Relaxed crystal structures

BaAlRhO4 (P4/nmm), relaxed in r2SCAN:
{"group": "P4/nmm", "origin": 2, "cell": {"a": 4.036, "c": 10.665}, "sites": [["Ba", "2c", 0.25, 0.25, 0.3619], ["Al", "2a", 0.75, 0.25, 0], ["Rh", "2c", 0.25, 0.25, 0.7947], ["O", "2c", 0.25, 0.25, 0.6067], ["O", "2c", 0.25, 0.25, 0.9901], ["O", "4f", 0.75, 0.25, 0.1705]]}

BaAlRhO4 (R-3), relaxed in r2SCAN:
{"group": "R-3", "cell": {"a": 5.088, "c": 28.097}, "sites": [["Ba", "6c", 0, 0, 0.2155], ["Al", "6c", 0, 0, 0.0589], ["Rh", "6c", 0, 0, 0.3346], ["O", "6c", 0, 0, 0.1217], ["O", "18f", 0.3406, 0.0067, 0.0413]]}

BaAlRhO4 (R-3m), relaxed in r2SCAN:
{"group": "R-3m", "cell": {"a": 5.82, "c": 41.588}, "sites": [["Ba", "6c", 0, 0, 0.4095], ["Ba", "6c", 0, 0, 0.1949], ["Al", "6c", 0, 0, 0.0398], ["Al", "6c", 0, 0, 0.1224], ["Rh", "9e", 0.5, 0, 0], ["Rh", "3b", 0, 0, 0.5], ["O", "6c", 0, 0, 0.3062], ["O", "6c", 0, 0, 0.0816], ["O", "18h", 0.1678, 0.8322, 0.0283], ["O", "18h", 0.1639, 0.8361, 0.1376]]}

BaAlRhO4 (Pc), relaxed in r2SCAN:
{"group": "Pc", "cell": {"a": 13.311, "b": 5.862, "c": 5.192, "beta": 94.2}, "sites": [["Ba", "2a", 0.235, 0.75, 0.308], ["Ba", "2a", 0.7034, 0.7498, 0.7117], ["Al", "2a", 0.0252, 0.1539, 0.3032], ["Al", "2a", 0.9132, 0.3462, 0.7821], ["Rh", "2a", 0.47, 0.1274, 0.7607], ["Rh", "2a", 0.4684, 0.6274, 0.759], ["O", "2a", -0.0123, 0.12, 0.639], ["O", "2a", 0.9507, 0.3799, 0.132], ["O", "2a", 0.1498, 0.2042, 0.2933], ["O", "2a", 0.7886, 0.2962, 0.7247], ["O", "2a", 0.3864, 0.1182, 0.0778], ["O", "2a", 0.3853, 0.6196, 0.0707], ["O", "2a", 0.5531, 0.1196, 0.449], ["O", "2a", 0.552, 0.6182, 0.4419]]}

BaAlRhO4 (P3), relaxed in r2SCAN:
{"group": "P3", "cell": {"a": 5.22, "c": 37.839}, "sites": [["Ba", "1c", "2/3", "1/3", 0], ["Ba", "1a", 0, 0, 0.1587], ["Ba", "1c", "2/3", "1/3", 0.2425], ["Ba", "1c", "2/3", "1/3", 0.3531], ["Ba", "1c", "2/3", "1/3", 0.5299], ["Ba", "1c", "2/3", "1/3", 0.6455], ["Ba", "1c", "2/3", "1/3", 0.7576], ["Ba", "1b", "1/3", "2/3", 0.8413], ["Al", "1a", 0, 0, 0.2798], ["Al", "1b", "1/3", "2/3", 0.308], ["Al", "1b", "1/3", "2/3", 0.4005], ["Al", "1b", "1/3", "2/3", 0.4821], ["Al", "1b", "1/3", "2/3", 0.5745], ["Al", "1a", 0, 0, 0.6003], ["Al", "1a", 0, 0, 0.6924], ["Al", "1b", "1/3", "2/3", 0.7201], ["Rh", "1a", 0, 0, 0.081], ["Rh", "1b", "1/3", "2/3", 0.0826], ["Rh", "1c", "2/3", "1/3", 0.0838], ["Rh", "1a", 0, 0, 0.4413], ["Rh", "1c", "2/3", "1/3", 0.4413], ["Rh", "1a", 0, 0, 0.9174], ["Rh", "1b", "1/3", "2/3", 0.919], ["Rh", "1c", "2/3", "1/3", 0.9162], ["O", "3d", 0.3381, 0.0018, 0.0552], ["O", "3d", 0.6649, -0.0031, 0.1113], ["O", "1a", 0, 0, 0.2337], ["O", "3d", 0.0228, 0.3327, 0.2947], ["O", "1b", "1/3", "2/3", 0.3542], ["O", "3d", 0.6667, 0.0026, 0.4117], ["O", "3d", 0.3359, 0.0029, 0.4709], ["O", "1b", "1/3", "2/3", 0.5283], ["O", "3d", 0.3109, 0.334, 0.5877], ["O", "1a", 0, 0, 0.6464], ["O", "3d", 0.0225, 0.3347, 0.7052], ["O", "1b", "1/3", "2/3", 0.7662], ["O", "3d", 0.3302, -0.0014, 0.8887], ["O", "3d", 0.6697, 0.0048, 0.9448]]}

BaAlRhO4 (Pmmn), relaxed in r2SCAN:
{"group": "Pmmn", "origin": 2, "cell": {"a": 12.168, "b": 5.938, "c": 5.191}, "sites": [["Ba", "2a", 0.25, 0.25, 0.562], ["Ba", "2b", 0.25, 0.75, 0.1415], ["Al", "4c", 0, 0, 0], ["Rh", "4f", 0.9964, 0.25, 0.4996], ["O", "8g", 0.0854, 0.0053, 0.3137], ["O", "4f", 0.0784, 0.25, 0.8513], ["O", "4f", 0.085, 0.75, 0.8462]]}

BaAl2O4 (Pmmn), relaxed in r2SCAN:
{"group": "Pmmn", "origin": 2, "cell": {"a": 12.287, "b": 5.713, "c": 4.967}, "sites": [["Ba", "2a", 0.25, 0.25, 0.5639], ["Ba", "2b", 0.25, 0.75, 0.1303], ["Al", "4c", 0, 0, 0], ["Al", "4f", 0.993, 0.25, 0.4979], ["O", "8g", 0.083, 0.0024, 0.3352], ["O", "4f", 0.0759, 0.25, 0.8351], ["O", "4f", 0.0822, 0.75, 0.8296]]}

BaAlRhO4 (P21/m), relaxed in r2SCAN:
{"group": "P2_1/m", "cell": {"a": 6.269, "b": 5.931, "c": 5.194, "beta": 104.06}, "sites": [["Ba", "2e", 0.4929, 0.25, 0.7089], ["Al", "2a", 0, 0, 0], ["Rh", "2e", 0.9915, 0.25, 0.4969], ["O", "4f", 0.1709, 0.0051, 0.3629], ["O", "2e", 0.1551, 0.25, 0.8973], ["O", "2e", 0.1718, 0.75, 0.8964]]}

BaAlRhO4 (P-1), relaxed in r2SCAN:
{"group": "P-1", "cell": {"a": 6.22, "b": 5.958, "c": 5.163, "alpha": 89.88, "beta": 82.6, "gamma": 100.31}, "sites": [["Ba", "2i", 0.4997, 0.2514, 0.213], ["Al", "2i", 0.0033, 0.6236, 0.2522], ["Rh", "2i", 0.996, 0.1316, 0.251], ["O", "2i", 0.1705, 0.8999, 0.0709], ["O", "2i", 0.1682, 0.4256, 0.0457], ["O", "2i", 0.1639, 0.1671, 0.5713], ["O", "2i", 0.1679, 0.637, 0.5432]]}

BaAlRhO4 (P2/c), relaxed in r2SCAN:
{"group": "P2/c", "cell": {"a": 6.155, "b": 5.93, "c": 5.171, "beta": 98.47}, "sites": [["Ba", "2f", 0.5, 0.2609, 0.75], ["Al", "2e", 0, 0.6234, 0.75], ["Rh", "2e", 0, 0.1342, 0.75], ["O", "4g", 0.1652, 0.8697, 0.9311], ["O", "4g", 0.1694, 0.3981, 0.9627]]}

BaAlRhO4 (P21/m), relaxed in r2SCAN:
{"group": "P2_1/m", "cell": {"a": 5.961, "b": 12.136, "c": 5.162, "beta": 89.78}, "sites": [["Ba", "2e", 0.1449, 0.25, 0.2883], ["Ba", "2e", 0.644, 0.25, 0.8652], ["Al", "4f", 0.623, 0.0018, 0.2529], ["Rh", "4f", 0.132, 0.9979, 0.2505], ["O", "4f", 0.8675, 0.0853, 0.097], ["O", "4f", 0.3932, 0.084, 0.0728], ["O", "4f", 0.1376, 0.0822, 0.5967], ["O", "4f", 0.6065, 0.0836, 0.5697]]}

BaAl2O4 (R-3), relaxed in r2SCAN:
{"group": "R-3", "cell": {"a": 4.871, "c": 28.152}, "sites": [["Ba", "6c", 0, 0, 0.216], ["Al", "6c", 0, 0, 0.0566], ["Al", "6c", 0, 0, 0.3361], ["O", "6c", 0, 0, 0.1198], ["O", "18f", 0.3504, 0.006, 0.0377]]}
